Relaxed surfaces of BaSrPb2O6 (Pmn21)

Miller indices refer to the conventional cell with roughly a = 8.5 Å, b = 6.0 Å, c = 6.0 Å. A slab's termination, or an adsorbate's site, needn't be the most stable one. Unless it was free, the lattice is the bulk crystal's, which may come from another functional.

A (100) slab (4 Ba, 24 O, 8 Pb and 4 Sr atoms), relaxed in r2SCAN with the first 22 atoms held:
40
Lattice="5.9925 0 0 0 6.0382 0 0 0 32.8058" pbc="T T F"
O 4.755 0.264 12.132
O 4.323 3.166 12.209
Pb 2.978 1.482 12.527
Pb 5.975 4.556 12.543
O 1.327 2.872 12.861
O 1.759 5.774 12.938
Ba 0.009 1.392 14.651
O 3.373 1.694 14.651
Sr 2.905 4.246 14.651
O 5.416 4.633 14.651
O 1.327 2.872 16.441
O 1.759 5.774 16.365
Pb 2.978 1.482 16.775
Pb 5.975 4.556 16.759
O 4.323 3.166 17.093
O 4.755 0.264 17.17
O 2.42 1.405 18.883
Sr 5.901 1.792 18.883
O 0.377 4.344 18.883
Ba 3.006 4.646 18.883
O 4.755 0.264 20.597
O 4.323 3.166 20.674
O 1.832 5.328 7.94
Pb 3.011 1.453 8.155
Pb 5.968 4.698 8.386
O 4.712 3.106 8.543
O 4.694 0.251 8.839
O 2.451 1.525 10.353
Ba 3.051 4.644 10.41
Sr 5.897 1.794 10.516
O 0.445 4.344 10.459
Pb 3 1.459 20.946
Pb 0.013 4.542 21.034
O 1.339 2.794 21.3
O 1.808 5.765 21.449
Sr 3.104 4.175 22.896
Ba 0.096 1.342 23.129
O 5.531 4.637 23.072
O 3.441 1.641 23.214
O 2.407 2.148 24.098

A (010) slab (4 Ba, 24 O, 8 Pb and 4 Sr atoms), relaxed in r2SCAN:
40
Lattice="5.9925 0 0 0 8.4645 0 0 0 27.3479" pbc="T T F"
O 4.822 2.347 8.138
O 4.822 6.117 8.138
Ba 5.906 0 8.755
O 3.153 0 9.096
Pb 3.099 2.191 9.205
O 2.385 4.232 9.16
Pb 3.099 6.274 9.205
Sr 5.942 4.232 9.342
O 1.267 1.81 10.294
O 1.267 6.654 10.294
O 4.202 2.277 11.055
O 4.202 6.187 11.055
Sr 2.939 0 11.809
O 0.349 4.232 11.915
O 5.494 0 12.245
Pb 0.028 2.106 12.171
Pb 0.028 6.359 12.171
Ba 3.028 4.232 12.376
O 1.815 1.733 13.329
O 1.815 6.732 13.329
O 4.811 2.5 14.019
O 4.811 5.965 14.019
Ba 0.031 0 14.972
O 2.498 4.232 15.103
Pb 3.024 2.126 15.177
Pb 3.024 6.338 15.177
O 3.345 0 15.433
Sr 5.936 4.232 15.539
O 1.205 1.955 16.293
O 1.205 6.51 16.293
O 4.263 2.422 17.054
O 4.263 6.042 17.054
Sr 2.946 0 18.006
Pb 0.102 2.042 18.143
Pb 0.102 6.423 18.143
O 5.381 0 18.188
O 0.156 4.232 18.251
Ba 2.909 4.232 18.593
O 1.826 1.885 19.21
O 1.826 6.579 19.21

A (100) slab (4 Ba, 24 O, 8 Pb and 4 Sr atoms), relaxed in r2SCAN with the first 20 atoms held:
40
Lattice="5.9925 0 0 0 6.0382 0 0 0 31.0157" pbc="T T F"
O 2.42 1.405 12.132
Sr 5.901 1.792 12.132
O 0.377 4.344 12.132
Ba 3.006 4.646 12.132
O 4.755 0.264 13.846
O 4.323 3.166 13.922
Pb 2.978 1.482 14.24
Pb 5.975 4.556 14.256
O 1.327 2.872 14.574
O 1.759 5.774 14.651
Ba 0.009 1.392 16.365
O 3.373 1.694 16.365
Sr 2.905 4.246 16.365
O 5.416 4.633 16.365
O 1.759 5.774 18.078
O 1.327 2.872 18.155
Pb 2.978 1.482 18.489
Pb 5.975 4.556 18.473
O 4.323 3.166 18.807
O 4.755 0.264 18.883
O 3.301 1.698 7.908
O 5.511 4.647 7.928
Ba 5.889 1.312 8.012
Sr 3.107 4.17 8.209
O 1.801 5.705 9.637
O 1.238 2.768 9.73
Pb 2.964 1.452 10.007
Pb 5.983 4.533 9.998
O 4.244 3.225 10.302
O 4.799 0.31 10.381
O 2.44 1.421 20.592
O 0.344 4.365 20.602
Ba 3.008 4.647 20.605
Sr 5.887 1.774 20.659
O 4.648 0.164 22.345
O 4.33 3.107 22.39
Pb 2.899 1.524 22.699
Pb 0.018 4.576 22.71
O 1.118 2.726 22.916
O 1.827 5.724 23.015

A (011) slab (12 Ba, 72 O, 24 Pb and 12 Sr atoms), relaxed in r2SCAN with the first 48 atoms held:
120
Lattice="8.5071 0 0 0 16.929 0 0 0 28.5602" pbc="T T F"
O 1.468 4.232 11.92
O 1.468 12.697 11.92
O 5.46 0 12.179
O 7.448 2.519 12.153
O 7.448 5.946 12.153
O 5.46 8.465 12.179
O 7.448 10.983 12.153
O 7.448 14.41 12.153
Sr 3.318 0 13.645
Sr 3.318 8.465 13.645
Ba 7.526 0 13.832
Ba 7.526 8.465 13.832
O 1.427 1.713 13.908
O 5.084 2.442 13.89
O 5.084 6.022 13.89
O 1.427 6.751 13.908
O 1.427 10.178 13.908
O 5.084 10.907 13.89
O 5.084 14.487 13.89
O 1.427 15.216 13.908
Ba 3.105 4.232 13.998
Sr 7.17 4.232 14.043
Ba 3.105 12.697 13.998
Sr 7.17 12.697 14.043
O 0.707 4.232 15.553
O 0.707 12.697 15.553
O 4.813 0 15.7
O 4.813 8.465 15.7
O 7.403 1.79 15.81
O 7.403 6.674 15.81
O 7.403 10.255 15.81
O 7.403 15.139 15.81
Pb 1.046 2.124 16.003
Pb 5.261 2.108 16.042
Pb 1.046 6.34 16.003
Pb 5.261 6.356 16.042
Pb 1.046 10.589 16.003
Pb 5.261 10.573 16.042
Pb 1.046 14.805 16.003
Pb 5.261 14.821 16.042
O 5.689 4.232 16.173
O 5.689 12.697 16.173
O 1.174 0 16.433
O 3.162 2.519 16.407
O 3.162 5.946 16.407
O 1.174 8.465 16.433
O 3.162 10.983 16.407
O 3.162 14.41 16.407
O 1.015 1.278 8.776
O 4.765 5.979 8.803
O 1.255 9.762 8.756
Ba 3.5 8.431 9.485
Ba 3.317 0.049 9.591
O 0.932 2.499 9.576
O 5.762 6.692 9.608
Sr 7.708 8.594 9.555
O 0.799 10.888 9.568
Sr 7.464 0.032 9.684
O 5.693 1.797 9.677
O 0.841 6.118 9.667
O 5.758 10.191 9.653
O 0.917 14.498 9.671
O 5.722 15.108 9.657
Ba 7.261 4.285 9.76
Ba 7.327 12.806 9.835
Sr 2.959 4.486 9.906
Sr 2.872 12.772 10.003
O 4.964 12.694 11.313
O 4.972 4.271 11.351
O 3.158 10.277 11.388
O 0.559 0.04 11.524
O 3.169 1.75 11.504
O 3.204 6.694 11.467
O 3.18 15.125 11.458
O 0.537 8.5 11.551
Pb 5.329 2.123 11.735
Pb 5.343 10.579 11.699
Pb 5.334 14.828 11.735
Pb 1.043 2.13 11.824
Pb 1.023 6.379 11.759
Pb 5.338 6.355 11.816
Pb 1.044 10.574 11.837
Pb 1.023 14.855 11.767
Sr 7.549 8.487 17.871
Sr 7.575 0.066 17.972
Ba 3.176 0.072 18.118
O 5.597 1.674 18.122
Ba 7.411 4.165 18.109
O 0.761 6.005 18.098
Ba 3.225 8.465 18.065
O 5.59 10.088 18.135
O 0.883 14.412 18.117
O 5.608 15.373 18.14
O 0.838 2.349 18.215
O 5.661 6.819 18.193
O 0.868 10.806 18.21
Sr 2.794 12.65 18.231
Ba 7.405 12.639 18.21
Sr 2.932 4.206 18.315
O 4.9 12.711 19.52
O 5.206 4.28 19.636
O 3.129 6.389 19.822
O 0.856 16.789 19.855
O 3.206 2.115 20.019
O 0.438 8.301 20.027
Pb 5.288 14.692 20.133
Pb 5.228 2.243 20.171
Pb 1.067 6.381 20.202
O 3.288 10.129 20.222
Pb 5.225 10.712 20.175
Pb 5.243 6.329 20.319
Pb 1.013 14.825 20.254
O 3.372 15.355 20.294
Pb 0.886 2.085 20.508
Pb 0.943 10.544 20.501
O 1.37 12.863 20.477
O 7.274 14.457 20.485
O 7.107 1.684 20.598
O 0.659 4.433 20.553
O 7.19 10.828 20.571

A (211) slab (8 Ba, 48 O, 16 Pb and 8 Sr atoms), relaxed in r2SCAN with the first 32 atoms held:
80
Lattice="8.5071 0 0 -0.0647 12.0006 0 0 0 27.4665" pbc="T T F"
O 1.039 5.191 11.913
Sr 0.903 2.449 12.117
Ba 5.202 2.315 12.249
Pb 3.182 5.251 12.302
Pb 7.396 5.29 12.286
O 0.994 10.714 12.279
Pb 3.11 11.279 12.275
Pb 7.403 11.263 12.313
Sr 1.272 8.166 12.398
Ba 5.337 8.198 12.366
O 5.261 11.651 12.375
O 5.28 5.282 12.851
O 2.794 3.47 13.517
O 7.735 7.096 13.463
O 7.916 0.992 13.566
O 3.359 9.537 13.559
O 2.753 6.656 13.9
O 7.645 3.997 14.021
O 3.047 0.472 14.083
O 7.016 10.039 14.088
O 5.325 2.176 14.913
Sr 5.124 11.434 15.117
Ba 0.917 11.301 15.249
Pb 7.468 2.236 15.302
Pb 3.175 2.275 15.286
O 5.28 7.699 15.28
Pb 3.182 8.247 15.314
Pb 7.396 8.264 15.275
Ba 1.116 5.183 15.366
Sr 5.558 5.151 15.398
O 1.039 8.636 15.375
O 1.059 2.267 15.851
O 3.205 0.382 8.23
O 7.151 4.135 8.216
O 3.035 6.459 8.162
O 7.426 10.145 8.195
O 5.306 8.035 8.968
Sr 5.227 5.475 9.064
Ba 0.944 5.301 9.194
Pb 3.211 2.086 9.332
Pb 7.385 2.443 9.327
Pb 3.173 8.128 9.317
Pb 7.37 8.451 9.346
Ba 1.067 11.21 9.27
Sr 5.402 11.251 9.295
O 1.085 2.622 9.385
O 5.371 1.745 9.469
O 1.001 8.301 9.724
O 3.414 9.995 10.339
O 3.574 3.975 10.362
O 7.158 6.519 10.411
O 7.716 0.6 10.46
O 6.918 9.692 11.016
O 3.337 7.012 11.138
O 2.808 1.049 11.197
O 7.28 3.493 11.191
O 7.13 0.411 16.33
O 3.489 4.087 16.336
O 7.592 6.475 16.369
O 3.622 9.988 16.427
O 7.036 3.641 17.019
O 3.353 0.972 17.217
O 2.823 6.96 17.234
O 7.282 9.5 17.229
O 1.027 11.15 17.968
O 0.988 4.709 18.129
Pb 3.168 5.081 18.232
Pb 7.474 5.423 18.243
Sr 0.955 8.438 18.199
Pb 3.202 11.072 18.236
Pb 7.383 11.437 18.208
O 5.281 5.573 18.259
Sr 1.232 2.201 18.363
Ba 5.377 2.199 18.537
Ba 5.245 8.254 18.46
O 5.294 11.341 18.734
O 7.714 1.173 19.259
O 7.665 7.132 19.325
O 2.981 9.366 19.32
O 3.228 3.397 19.376
